Relaxed surfaces of PoTe (P3221)

Miller indices refer to the conventional cell with roughly a = 4.5 Å, c = 12.0 Å. A slab's termination, or an adsorbate's site, needn't be the most stable one. Unless it was free, the lattice is the bulk crystal's, which may come from another functional.

A (10-10) slab (12 Po and 12 Te atoms), relaxed in r2SCAN+rVV10:
24
Lattice="4.5048 0 0 0 12.2108 0 0 0 28.4183" pbc="T T F"
Po 1.647 0.05 7.25
Te 1.722 6.144 7.4
Po 3.65 4.13 8.289
Te 3.374 10.2 8.34
Te 1.708 2.102 9.301
Po 1.552 8.163 9.498
Po 3.787 12.197 11.054
Te 3.93 6.106 11.309
Po 1.374 4.07 12.233
Te 1.065 10.167 12.244
Te 3.936 2.027 13.176
Po 3.778 8.128 13.442
Po 1.526 0.012 14.977
Te 1.684 6.113 15.243
Po 3.627 4.07 16.186
Te 3.317 10.185 16.174
Te 1.677 2.035 17.11
Po 1.534 8.155 17.365
Po 3.805 12.188 18.92
Te 3.961 6.039 19.117
Po 1.397 4.01 20.13
Te 1.121 10.152 20.078
Te 3.975 1.996 21.018
Po 3.899 8.091 21.168

A (11-20) slab (15 Po and 15 Te atoms), relaxed in r2SCAN+rVV10 with the first 12 atoms held:
30
Lattice="7.8025 0 0 0 12.2108 0 0 0 25.4006" pbc="T T F"
Te 3.901 2.035 11.191
Po 3.901 8.141 11.493
Po 6.595 0 11.655
Po 1.207 4.07 11.655
Te 6.857 6.105 11.806
Te 0.946 10.176 11.806
Te 0 2.035 13.444
Po 0 8.141 13.746
Po 2.694 0 13.907
Po 5.109 4.07 13.907
Te 2.956 6.105 14.058
Te 4.847 10.176 14.058
Po 1.048 4.082 7.286
Po 6.754 12.199 7.286
Te 6.865 6.107 7.385
Te 0.937 10.175 7.385
Te 0 2.035 9.1
Po 0 8.141 9.311
Po 2.781 0 9.377
Po 5.021 4.07 9.377
Te 2.957 6.138 9.557
Te 4.846 10.143 9.557
Te 3.901 2.035 15.65
Po 3.901 8.141 15.894
Po 6.627 0.032 16.225
Po 1.176 4.038 16.225
Te 6.854 6.088 16.24
Te 0.949 10.193 16.24
Te 0 2.035 17.908
Po 0 8.141 18.024

A (01-11) slab (24 Po and 24 Te atoms), relaxed in r2SCAN+rVV10 with the first 18 atoms held:
48
Lattice="9.0096 0 0 -2.2524 12.8189 0 0 0 29.1648" pbc="T T F"
Po 1.555 11.684 12.636
Po 6.06 11.684 12.636
Po -0.858 7.439 12.724
Po 3.646 7.439 12.724
Po 1.555 3.194 12.813
Po 6.06 3.194 12.813
Te 1.706 5.788 14.244
Te 6.211 5.788 14.244
Te 3.344 1.623 14.582
Te 7.849 1.623 14.582
Te -0.546 10.277 14.92
Te 3.959 10.277 14.92
Po 1.555 0.052 16.352
Po 6.06 0.052 16.352
Po 1.394 8.626 16.44
Po 5.899 8.626 16.44
Po -0.697 4.382 16.529
Po 3.808 4.382 16.529
Te -0.427 7.933 7.492
Te 4.023 7.853 7.536
Te 6.251 11.517 7.504
Po 3.995 10.395 8.911
Po -0.423 10.551 8.858
Po 1.459 6.232 8.951
Po 6.027 6.247 8.958
Po 8.49 1.917 9.114
Po 3.94 2.025 9.178
Te -0.498 4.534 10.451
Te 4.022 4.619 10.479
Te 1.231 0.411 10.921
Te 5.701 0.427 10.887
Te 1.637 9.102 11.214
Te 6.142 9.061 11.284
Te -0.61 6.963 17.944
Te 3.89 7.005 17.885
Te 5.732 2.827 18.241
Te 1.195 2.825 18.283
Te 1.765 11.517 18.737
Te 6.259 11.457 18.663
Po 8.442 1.228 19.984
Po 3.992 1.318 20.056
Po -0.775 9.816 20.207
Po 3.751 9.836 20.218
Po 6.334 5.509 20.307
Po 1.738 5.674 20.256
Te 1.76 8.218 21.639
Te 3.997 4.556 21.664
Te 6.341 8.124 21.667

A (10-11) slab (12 Po and 12 Te atoms), relaxed in r2SCAN+rVV10 with the first 9 atoms held:
24
Lattice="4.5048 0 0 2.2524 12.8189 0 0 0 28.1187" pbc="T T F"
Te 3.344 8.506 11.397
Po 1.555 6.2 11.927
Te 3.959 3.729 12.974
Po 1.394 1.503 13.255
Te 6.211 12.095 13.536
Po 3.808 9.624 14.582
Te 5.597 7.318 15.113
Po 3.808 5.012 15.644
Te 1.706 2.542 16.69
Po 4.003 12 7.265
Te 5.817 9.62 7.787
Po 3.858 7.509 8.113
Te 1.715 4.984 9.274
Po 3.681 2.749 9.51
Te 1.765 0.495 9.791
Po 6.038 10.728 10.762
Po 3.705 0.192 16.869
Te 3.995 10.831 17.307
Po 1.622 8.347 18.336
Te 3.42 6.038 18.852
Po 1.627 3.761 19.29
Te 4.008 0.9 19.951
Po 3.777 11.695 20.624
Te 1.781 9.516 21.003
